Relaxed structures: Fm-3m Ag(111) on P42/nmc ZrO2(100)

10 cells of Ag(111) on 4 of ZrO2(100), with [1-21] along [001]; the film is strained by +4.0% and −0.4% in the plane and −1.2% along its normal. The learned potential PET-MAD placed the film on the substrate, for up to three pairs of terminations. DFT then relaxed up to 6 Å on each side of the interface, with the rest of the substrate held and the rest of the film rigid, and the same atoms of each slab alone.

The interface (Ag50O88Zr44), relaxed in r2SCAN+rVV10:
182
Lattice="0 5.2012 0 -14.3834 0 0 0 0 43.2" pbc="T T F"
O -12.586 0.977 6.673
O -8.991 0.977 6.673
O -5.395 0.977 6.673
O -1.799 0.977 6.673
O -12.586 3.428 6.728
O -8.99 3.428 6.728
O -5.395 3.428 6.728
O -1.799 3.428 6.728
Zr -10.788 2.107 7.012
Zr -7.192 2.107 7.012
Zr -3.596 2.107 7.012
Zr 0 2.107 7.012
Zr -12.585 4.759 8.278
Zr -8.989 4.759 8.278
Zr -5.393 4.759 8.278
Zr -1.797 4.759 8.278
O -14.382 0.749 8.531
O -10.786 0.749 8.531
O -7.19 0.749 8.531
O -3.594 0.749 8.531
O -10.789 3.389 8.565
O -7.193 3.389 8.565
O -3.597 3.389 8.565
O -0.001 3.389 8.565
O -12.588 4.185 10.341
O -8.992 4.185 10.341
O -5.396 4.185 10.341
O -1.8 4.185 10.341
O -12.585 1.598 10.496
O -8.989 1.598 10.496
O -5.393 1.598 10.496
O -1.797 1.598 10.496
Zr -14.381 2.546 10.499
Zr -10.785 2.546 10.499
Zr -7.189 2.546 10.499
Zr -3.593 2.546 10.499
Zr -12.585 0 12.183
Zr -8.99 0 12.183
Zr -5.394 0 12.183
Zr -1.798 0 12.183
O -10.787 1.041 12.183
O -7.192 1.041 12.183
O -3.596 1.041 12.183
O 0 1.041 12.183
O -10.787 3.642 12.183
O -7.192 3.642 12.183
O -3.596 3.642 12.183
O 0 3.642 12.183
O -12.585 1.559 13.981
O -8.99 1.559 13.981
O -5.394 1.559 13.981
O -1.798 1.559 13.981
Zr -10.787 2.601 13.981
Zr -7.192 2.601 13.981
Zr -3.596 2.601 13.981
Zr 0 2.601 13.981
O -12.585 4.16 13.981
O -8.99 4.16 13.981
O -5.394 4.16 13.981
O -1.798 4.16 13.981
Zr -12.585 0 15.779
Zr -8.99 0 15.779
Zr -5.394 0 15.779
Zr -1.798 0 15.779
O -10.787 1.041 15.779
O -7.192 1.041 15.779
O -3.596 1.041 15.779
O 0 1.041 15.779
O -10.787 3.642 15.779
O -7.192 3.642 15.779
O -3.596 3.642 15.779
O 0 3.642 15.779
O -12.585 1.559 17.577
O -8.99 1.559 17.577
O -5.394 1.559 17.577
O -1.798 1.559 17.577
Zr -10.787 2.601 17.577
Zr -7.192 2.601 17.577
Zr -3.596 2.601 17.577
Zr 0 2.601 17.577
O -12.585 4.16 17.577
O -8.99 4.16 17.577
O -5.394 4.16 17.577
O -1.798 4.16 17.577
Zr -12.585 0 19.375
Zr -8.99 0 19.375
Zr -5.394 0 19.375
Zr -1.798 0 19.375
O -10.787 1.041 19.375
O -7.192 1.041 19.375
O -3.596 1.041 19.375
O 0 1.041 19.375
O -10.787 3.642 19.375
O -7.192 3.642 19.375
O -3.596 3.642 19.375
O 0 3.642 19.375
O -12.585 1.586 21.107
O -8.989 1.59 21.092
O -5.394 1.588 21.089
O -1.798 1.59 21.094
Zr -10.788 2.556 21.088
Zr -7.193 2.553 21.088
Zr -3.594 2.553 21.088
Zr 0.001 2.557 21.088
O -12.586 4.183 21.195
O -8.992 4.183 21.201
O -5.394 4.177 21.204
O -1.796 4.184 21.2
O -10.775 0.872 22.996
O -7.185 0.867 22.99
O -3.605 0.868 22.991
O -0.01 0.873 22.998
O -14.375 3.51 22.974
O -10.799 3.509 22.974
O -7.206 3.503 22.983
O -3.579 3.504 22.981
Zr -12.585 4.9 23.197
Zr -8.99 4.891 23.202
Zr -5.394 4.887 23.194
Zr -1.798 4.893 23.203
Zr -10.786 2.25 24.563
Zr -7.187 2.246 24.566
Zr -3.603 2.246 24.565
Zr -0.001 2.251 24.563
O -12.583 1.111 24.805
O -8.971 1.109 24.825
O -5.396 1.106 24.827
O -1.818 1.11 24.823
O -12.588 3.6 24.804
O -9.018 3.599 24.806
O -5.39 3.594 24.785
O -1.77 3.6 24.808
Ag -12.637 3.686 27.227
Ag -8.335 1.081 27.294
Ag -5.446 1.079 27.265
Ag -2.558 1.083 27.305
Ag -9.748 3.691 27.262
Ag -4.014 3.686 27.346
Ag -1.144 3.692 27.251
Ag -14.072 1.089 27.396
Ag -11.206 1.087 27.387
Ag -6.879 3.683 27.356
Ag -12.637 2.006 29.633
Ag -9.756 2.006 29.609
Ag -6.885 1.978 29.588
Ag -4.009 1.982 29.589
Ag -1.138 2.009 29.613
Ag -14.074 4.565 29.579
Ag -11.203 4.568 29.581
Ag -8.332 4.604 29.603
Ag -5.446 4.611 29.618
Ag -2.561 4.601 29.599
Ag -12.638 0.311 31.911
Ag -9.761 0.311 31.911
Ag -6.885 0.311 31.911
Ag -4.008 0.311 31.911
Ag -1.131 0.311 31.911
Ag -14.076 2.911 31.911
Ag -11.2 2.911 31.911
Ag -8.323 2.911 31.911
Ag -5.447 2.911 31.911
Ag -2.57 2.911 31.911
Ag -14.075 1.222 34.216
Ag -11.198 1.222 34.216
Ag -8.322 1.222 34.216
Ag -5.445 1.222 34.216
Ag -2.568 1.222 34.216
Ag -12.637 3.823 34.216
Ag -9.76 3.823 34.216
Ag -6.883 3.823 34.216
Ag -4.007 3.823 34.216
Ag -1.13 3.823 34.216
Ag -12.637 2.136 36.534
Ag -9.76 2.136 36.534
Ag -6.884 2.136 36.534
Ag -4.007 2.136 36.534
Ag -1.13 2.136 36.534
Ag -14.075 4.737 36.534
Ag -11.199 4.737 36.534
Ag -8.322 4.737 36.534
Ag -5.445 4.737 36.534
Ag -2.569 4.737 36.534

The strained slab of Fm-3m Ag(111) alone (Ag50), relaxed in r2SCAN+rVV10:
50
Lattice="0 5.2012 0 -14.3834 0 0 0 0 22.4" pbc="T T F"
Ag -14.079 1.101 6.574
Ag -11.203 1.099 6.574
Ag -8.326 1.096 6.573
Ag -5.449 1.098 6.574
Ag -2.571 1.099 6.574
Ag -12.64 3.7 6.577
Ag -9.762 3.699 6.575
Ag -6.887 3.696 6.573
Ag -4.01 3.703 6.574
Ag -1.134 3.699 6.575
Ag -12.64 2.011 8.895
Ag -9.761 2.013 8.894
Ag -6.886 2.009 8.894
Ag -4.011 2.011 8.893
Ag -1.135 2.013 8.895
Ag -14.078 4.61 8.894
Ag -11.201 4.608 8.894
Ag -8.326 4.612 8.895
Ag -5.448 4.613 8.895
Ag -2.57 4.613 8.894
Ag -12.641 0.325 11.204
Ag -9.764 0.325 11.204
Ag -6.888 0.325 11.204
Ag -4.011 0.325 11.204
Ag -1.135 0.325 11.204
Ag -14.079 2.926 11.204
Ag -11.203 2.926 11.204
Ag -8.326 2.926 11.204
Ag -5.449 2.926 11.204
Ag -2.573 2.926 11.204
Ag -14.078 1.237 13.509
Ag -11.201 1.237 13.509
Ag -8.325 1.237 13.509
Ag -5.448 1.237 13.509
Ag -2.571 1.237 13.509
Ag -12.64 3.838 13.509
Ag -9.763 3.838 13.509
Ag -6.886 3.838 13.509
Ag -4.01 3.838 13.509
Ag -1.133 3.838 13.509
Ag -12.64 2.151 15.827
Ag -9.763 2.151 15.827
Ag -6.887 2.151 15.827
Ag -4.01 2.151 15.827
Ag -1.133 2.151 15.827
Ag -14.078 4.751 15.827
Ag -11.202 4.751 15.827
Ag -8.325 4.751 15.827
Ag -5.448 4.751 15.827
Ag -2.572 4.751 15.827
